Relaxed surfaces of ZrSSe2 (P21/m)

Miller indices refer to the conventional cell with roughly a = 5.3 Å, b = 3.7 Å, c = 9.3 Å, beta = 97.5°. A slab's termination, or an adsorbate's site, needn't be the most stable one. Unless it was free, the lattice is the bulk crystal's, which may come from another functional.

A (001) slab (4 S, 8 Se and 4 Zr atoms), relaxed in r2SCAN+rVV10:
16
Lattice="3.7092 0 0 0 5.2883 0 0 0 30.4092" pbc="T T F"
Se 0.927 0.457 7.525
Se 0.927 3.416 7.558
Zr 2.782 4.593 9.212
S 2.782 1.942 10.101
S 0.927 4.591 11.035
Zr 0.927 1.939 11.925
Se 2.782 0.801 13.629
Se 2.782 3.131 13.56
Se 0.927 2.157 16.85
Se 0.927 4.487 16.78
Zr 2.782 3.349 18.484
S 2.782 0.697 19.374
S 0.927 3.346 20.308
Zr 0.927 0.696 21.197
Se 2.782 1.872 22.851
Se 2.782 4.831 22.884

A (10-3) slab (8 S, 16 Se and 8 Zr atoms), relaxed in r2SCAN+rVV10:
32
Lattice="3.7092 0 0 0 17.3197 0 0 0 28.4871" pbc="T T F"
Se 2.782 4.821 7.549
Se 2.782 2.759 8.658
S 0.927 7.239 8.986
Zr 0.927 4.595 9.554
Se 2.782 0.233 10.353
Zr 2.782 8.024 10.535
Se 0.927 10.066 10.913
S 2.782 5.48 11.179
Se 2.782 15.573 11.597
S 0.927 2.807 11.744
Zr 0.927 0.13 12.388
Se 0.927 8.383 12.562
Se 2.782 12.994 13.115
Zr 2.782 3.766 13.31
S 2.782 1.088 13.947
Se 0.927 5.666 13.988
Se 2.782 11.111 14.499
S 0.927 15.689 14.54
Zr 0.927 13.011 15.177
Se 0.927 3.783 15.372
Se 2.782 8.394 15.925
Zr 2.782 16.647 16.099
S 2.782 13.97 16.743
Se 0.927 1.204 16.89
S 0.927 11.296 17.308
Se 2.782 6.711 17.574
Zr 0.927 8.753 17.952
Se 0.927 16.544 18.134
Zr 2.782 12.182 18.933
S 2.782 9.538 19.501
Se 0.927 14.018 19.829
Se 0.927 11.956 20.938

A (102) slab (8 S, 16 Se and 8 Zr atoms), relaxed in r2SCAN+rVV10:
32
Lattice="3.7092 0 0 0 15.0229 0 0 0 32.6107" pbc="T T F"
Se 0.927 2.918 7.704
Se 0.927 5.058 8.689
Zr 2.782 3.282 9.742
Se 0.927 7.36 10.775
S 0.927 2.096 11.01
S 2.782 4.771 11.898
Se 0.927 9.29 12.099
Zr 2.782 7.355 12.8
Zr 0.927 3.542 13.284
Se 2.782 1.579 13.788
Se 0.927 11.59 14.03
S 0.927 6.21 14.229
S 2.782 8.855 15.118
Se 2.782 3.363 15.303
Se 0.927 13.427 15.476
Zr 2.782 11.473 16.064
Zr 0.927 7.709 16.547
Se 2.782 5.756 17.135
Se 0.927 0.796 17.308
S 0.927 10.327 17.492
S 2.782 12.973 18.381
Se 2.782 7.592 18.581
Se 0.927 2.58 18.822
Zr 2.782 0.617 19.327
Zr 0.927 11.827 19.81
Se 2.782 9.892 20.512
S 0.927 14.411 20.713
S 2.782 2.064 21.601
Se 2.782 11.822 21.836
Zr 0.927 0.878 22.869
Se 2.782 14.124 23.922
Se 2.782 1.241 24.906

A (10-2) slab (6 S, 12 Se and 6 Zr atoms), relaxed in r2SCAN+rVV10:
24
Lattice="3.7092 0 0 0 13.1625 0 0 0 26.5559" pbc="T T F"
Se 2.782 4.482 7.505
S 0.927 7.167 8.383
Se 2.782 2.724 9.051
Zr 0.927 4.71 9.514
Zr 2.782 8.263 9.73
Se 0.927 10.339 9.676
S 2.782 5.924 10.911
Se 2.782 0.551 11.191
Se 0.927 9.034 11.637
S 0.927 3.431 12.016
Se 2.782 12.13 12.909
Zr 0.927 0.968 13.199
Zr 2.782 4.692 13.357
Se 0.927 6.692 13.647
S 2.782 2.229 14.54
Se 2.782 9.788 14.919
Se 0.927 5.109 15.365
S 0.927 12.899 15.644
Zr 0.927 10.559 16.826
Se 2.782 8.483 16.88
Zr 2.782 0.949 17.042
Se 0.927 2.936 17.505
S 2.782 11.655 18.173
Se 0.927 1.178 19.051
